Relaxed surfaces of MnMoRu6 (P-6m2)

Miller indices refer to the conventional cell with roughly a = 5.4 Å, c = 4.3 Å. A slab's termination, or an adsorbate's site, needn't be the most stable one. Unless it was free, the lattice is the bulk crystal's, which may come from another functional.

A (0001) slab (3 Mn, 3 Mo and 18 Ru atoms, net moment 4.8 μB), relaxed in r2SCAN+rVV10 with the first 8 atoms held:
24
Lattice="5.4281 0 0 -2.7141 4.7009 0 0 0 25.2582" pbc="T T F"
Ru 0 1.603 11.561
Mo 2.714 1.567 11.561
Ru -1.326 3.899 11.561
Ru 1.326 3.899 11.561
Ru 1.34 0.774 13.697
Ru 4.088 0.774 13.697
Mn 0 3.134 13.697
Ru 2.714 3.154 13.697
Ru 0 1.564 7.333
Ru -1.359 3.919 7.333
Ru 1.359 3.919 7.333
Mo 2.714 1.567 7.431
Ru 1.348 0.778 9.41
Ru 4.08 0.778 9.41
Mn 0 3.134 9.375
Ru 2.714 3.144 9.41
Ru 0 1.602 15.839
Mo 2.714 1.567 15.831
Ru -1.326 3.9 15.839
Ru 1.326 3.9 15.839
Ru 1.346 0.777 17.884
Ru 4.082 0.777 17.884
Ru 2.714 3.147 17.884
Mn 0 3.134 18.003

A (10-10) slab (3 Mn, 3 Mo and 18 Ru atoms, net moment 3.8 μB), relaxed in r2SCAN+rVV10 with the first 8 atoms held:
24
Lattice="4.2713 0 0 0 5.4281 0 0 0 27.1075" pbc="T T F"
Ru 2.136 1.388 11.991
Ru 2.136 4.04 11.991
Ru 0 0 12.736
Mn 0 2.714 12.756
Mo 2.136 0 14.323
Ru 2.136 2.714 14.287
Ru 0 1.374 15.117
Ru 0 4.054 15.117
Ru 2.136 1.367 7.365
Ru 2.136 4.061 7.365
Ru 0 2.714 8.021
Mn 0 0 8.077
Ru 2.136 0 9.576
Mo 2.136 2.714 9.61
Ru 0 1.354 10.414
Ru 0 4.074 10.414
Ru 2.136 1.343 16.703
Ru 2.136 4.085 16.703
Mn 0 0 17.442
Ru 0 2.714 17.466
Ru 2.136 0 18.985
Mo 2.136 2.714 18.974
Ru 0 1.314 19.717
Ru 0 4.114 19.717

A (20-21) slab (5 Mn, 5 Mo and 30 Ru atoms, net moment 6.9 μB), relaxed in r2SCAN+rVV10 with the first 8 atoms held:
40
Lattice="5.4281 0 0 2.7141 9.7506 0 0 0 23.1934" pbc="T T F"
Ru 1.34 4.115 11.435
Ru 4.088 4.115 11.435
Ru 2.714 9.005 11.408
Mn 5.428 8.995 11.426
Ru 5.428 6.386 11.737
Ru 1.388 1.485 11.785
Ru 4.04 1.485 11.785
Mo 2.714 6.369 11.769
Mn 5.428 1.337 7.27
Ru 2.714 1.616 7.394
Ru 4.161 6.338 7.41
Ru 6.695 6.338 7.41
Ru 1.292 3.752 7.672
Ru 4.136 3.752 7.672
Ru 2.714 8.438 7.657
Mo 5.428 8.833 7.717
Ru 2.714 5.248 9.336
Ru 1.336 0.354 9.387
Ru 4.092 0.354 9.387
Mn 5.428 5.245 9.443
Mo 2.714 2.629 9.706
Ru 5.428 2.656 9.653
Ru 4.118 7.473 9.672
Ru 6.738 7.473 9.672
Mn 2.714 3.023 13.495
Ru 5.428 2.992 13.492
Ru 4.087 7.873 13.519
Ru 6.769 7.873 13.519
Mo 5.428 0.325 13.803
Ru 2.714 0.369 13.796
Ru 4.059 5.233 13.867
Ru 6.797 5.233 13.867
Ru 1.399 1.877 15.489
Ru 4.029 1.877 15.489
Ru 5.428 6.793 15.508
Mn 2.714 6.791 15.55
Mo 5.428 4.02 15.755
Ru 2.714 4.087 15.796
Ru 4.064 9.037 15.832
Ru 6.793 9.037 15.832

A (10-11) slab (4 Mn, 4 Mo and 24 Ru atoms, net moment 6.4 μB), relaxed in r2SCAN+rVV10 with the first 12 atoms held:
32
Lattice="5.4281 0 0 2.7141 6.3515 0 0 0 26.7114" pbc="T T F"
Ru 1.388 0.843 11.53
Ru 4.04 0.843 11.53
Ru 4.088 3.445 12.052
Ru 6.768 3.445 12.052
Mo 2.714 5.468 13.099
Ru 5.428 5.495 13.075
Mn 2.714 1.713 13.626
Ru 5.428 1.727 13.612
Ru 4.04 3.715 14.692
Ru 6.816 3.715 14.692
Ru 4.088 6.317 15.213
Ru 6.768 6.317 15.213
Mn 5.428 2.209 7.369
Ru 2.714 2.394 7.525
Ru 4.138 4.332 8.408
Ru 6.718 4.332 8.408
Ru 1.388 0.549 8.89
Ru 4.04 0.549 8.89
Ru 5.428 2.603 9.9
Mo 2.714 2.619 9.974
Ru 2.714 5.212 10.467
Mn 5.428 5.177 10.523
Ru 2.714 2.015 16.21
Mo 5.428 1.954 16.2
Mn 2.714 4.619 16.779
Ru 5.428 4.6 16.787
Ru 1.33 0.232 17.906
Ru 4.098 0.232 17.906
Ru 1.393 2.818 18.299
Ru 4.036 2.818 18.299
Mo 5.428 4.757 19.193
Ru 2.714 4.844 19.252
